Relaxed structures from a DFT study of a free-standing (101) film of 5 cation layers cut from tetragonal (P42/nmc) Hf0.5Zr0.5O2; indexed on a 3.6 × 3.6 × 5.2 Å cell, Hf and Zr in alternate planes, with 1 HCl taken up on each face per 45 Å² cell

They can include metastable forms, forms that only their symmetry keeps from distorting, and reference structures, such as a clean host or a free molecule. Many lattices were held, and may come from another functional. Learned potentials proposed many of the starting structures, and made any amorphous part.

A film (2 Cl, 2 H, 10 Hf, 40 O and 10 Zr atoms), relaxed in r2SCAN+rVV10:
64
Lattice="7.1594 0 0 3.5797 6.2971 0 0 0 31" pbc="T T F"
Cl 1.716 1.52 7.003
H 7.036 0.142 7.62
O 6.801 0.028 8.55
O 3.675 0.176 8.992
O 5.37 3.636 9.043
O 8.885 3.729 9.092
Zr 1.845 1.467 9.439
Hf 7.11 4.559 9.629
Zr 5.311 1.388 9.772
Hf 3.547 4.524 9.762
O 3.509 2.375 10.247
O 7.202 2.121 10.279
O 5.155 5.888 10.432
O 9.168 5.829 10.636
O 7.101 4.424 11.632
O 3.65 4.363 11.807
O 5.308 1.709 11.933
O 1.81 1.614 12.096
Zr 5.335 5.699 12.531
Hf 3.539 2.498 12.625
Hf 7.157 2.508 12.573
Zr 8.945 5.658 12.649
O 3.588 0.207 13.228
O 7.121 0.281 13.161
O 8.887 3.77 13.444
O 5.46 3.789 13.477
O 7.179 2.33 14.669
O 3.573 2.362 14.651
O 5.339 5.928 14.935
O 8.961 5.916 14.967
Hf 3.557 0.47 15.533
Zr 5.363 3.643 15.517
Zr 8.943 3.606 15.548
Hf 7.159 0.479 15.558
O 7.158 4.521 16.104
O 3.571 4.464 16.162
O 1.828 1.74 16.426
O 5.341 1.738 16.396
O 3.535 0.306 17.633
O 7.202 0.309 17.588
O 8.914 3.848 17.885
O 5.394 3.906 17.89
Zr 5.355 1.589 18.439
Hf 7.167 4.734 18.428
Zr 1.801 1.589 18.529
Hf 3.559 4.704 18.538
O 3.609 2.502 18.973
O 7.125 2.419 19.145
O 9.028 5.998 19.283
O 5.252 5.976 19.443
O 7.287 4.598 20.434
O 3.368 4.476 20.654
O 5.333 1.729 20.795
O 1.849 2.024 20.807
Hf 7.126 2.727 21.291
Zr 8.935 5.867 21.334
Zr 5.35 5.796 21.464
Hf 3.686 2.609 21.583
O 3.533 0.416 21.973
O 7.178 0.483 22.027
O 5.454 3.872 22.105
O 8.395 4.082 22.538
H 8.799 3.832 23.384
Cl 3.397 2.659 23.997

A film (2 Cl, 2 H, 10 Hf, 40 O and 10 Zr atoms), relaxed in r2SCAN+rVV10:
64
Lattice="7.1594 0 0 3.5797 6.2971 0 0 0 31.2" pbc="T T F"
Cl 1.721 1.519 6.981
H 7.039 0.145 7.598
O 6.803 0.032 8.529
O 3.68 0.179 8.973
O 5.375 3.639 9.022
O 8.89 3.733 9.069
Zr 1.852 1.47 9.417
Hf 7.116 4.561 9.608
Zr 5.317 1.392 9.75
Hf 3.552 4.527 9.742
O 3.514 2.38 10.223
O 7.208 2.125 10.257
O 5.158 5.892 10.411
O 9.174 5.832 10.616
O 7.106 4.428 11.611
O 3.655 4.367 11.788
O 5.312 1.713 11.912
O 1.815 1.617 12.076
Zr 5.337 5.704 12.509
Hf 3.542 2.5 12.607
Hf 7.161 2.512 12.555
Zr 8.948 5.661 12.626
O 7.123 0.288 13.14
O 3.592 0.209 13.211
O 8.889 3.775 13.424
O 5.469 3.794 13.457
O 3.578 2.367 14.629
O 7.189 2.335 14.652
O 5.339 5.931 14.913
O 8.967 5.916 14.952
Hf 3.557 0.471 15.511
Hf 7.163 0.483 15.544
Zr 8.939 3.616 15.531
Zr 5.366 3.655 15.493
O 7.153 4.532 16.085
O 3.573 4.46 16.154
O 1.84 1.748 16.404
O 5.352 1.74 16.363
O 3.545 0.309 17.613
O 7.24 0.307 17.569
O 5.405 3.906 17.882
O 8.893 3.86 17.868
Zr 5.323 1.618 18.392
Hf 7.163 4.747 18.443
Zr 1.793 1.596 18.502
Hf 3.549 4.694 18.528
O 3.585 2.532 18.881
O 7.109 2.403 19.133
O 9.045 6.025 19.237
O 5.311 5.961 19.427
O 7.411 4.554 20.455
O 3.365 4.503 20.659
O 5.28 1.75 20.75
O 1.844 2.035 20.806
Hf 7.082 2.668 21.249
Zr 8.931 5.941 21.27
Zr 5.323 5.824 21.438
Hf 3.67 2.619 21.697
O 3.512 0.39 21.927
O 7.161 0.542 21.997
O 5.481 3.907 22.069
Cl 8.574 4.01 23.089
O 3.876 2.336 23.618
H 4.159 3.028 24.219

A film (2 Cl, 2 H, 10 Hf, 40 O and 10 Zr atoms), relaxed in r2SCAN+rVV10:
64
Lattice="7.1594 0 0 3.5797 6.2971 0 0 0 31.1" pbc="T T F"
H 4.713 1.075 6.987
O 5.006 1.775 7.577
Cl 0.304 0.031 8.086
O 3.471 0.128 9.152
O 8.991 3.575 9.154
O 5.454 3.74 9.266
Zr 5.302 1.467 9.489
Hf 7.259 4.501 9.749
Zr 1.893 1.415 9.916
Hf 3.623 4.447 9.931
O 7.143 2.116 10.351
O 3.677 2.355 10.431
O 9.187 5.849 10.523
O 5.024 5.875 10.745
O 7.188 4.419 11.74
O 3.499 4.333 11.966
O 1.853 1.719 12.077
O 5.391 1.596 12.246
Zr 8.997 5.701 12.638
Hf 7.178 2.515 12.697
Hf 3.658 2.457 12.784
Zr 5.368 5.657 12.754
O 3.574 0.211 13.296
O 7.204 0.257 13.327
O 5.423 3.769 13.573
O 8.819 3.81 13.612
O 3.577 2.346 14.804
O 7.132 2.332 14.779
O 5.38 5.924 15.089
O 8.964 5.94 15.071
Zr 8.937 3.651 15.641
Hf 3.602 0.454 15.694
Hf 7.162 0.486 15.668
Zr 5.397 3.61 15.677
O 3.591 4.497 16.242
O 7.161 4.496 16.269
O 1.763 1.748 16.533
O 5.374 1.75 16.565
O 3.613 0.305 17.723
O 7.108 0.315 17.764
O 5.363 3.861 18.018
O 8.966 3.925 18.029
Hf 3.602 4.733 18.547
Zr 1.783 1.598 18.572
Zr 5.386 1.598 18.664
Hf 7.147 4.72 18.699
O 7.195 2.501 19.14
O 3.553 2.439 19.261
O 5.44 6.01 19.419
O 8.816 5.999 19.589
O 3.701 4.612 20.558
O 6.938 4.491 20.794
O 1.774 1.74 20.929
O 5.419 2.043 20.954
Hf 3.548 2.757 21.425
Zr 5.353 5.883 21.474
Zr 8.92 5.818 21.608
Hf 7.275 2.615 21.7
O 7.112 0.436 22.097
O 3.594 0.485 22.18
O 9.024 3.889 22.233
O 4.786 4.117 22.682
H 5.226 3.844 23.504
Cl 6.958 2.681 24.113
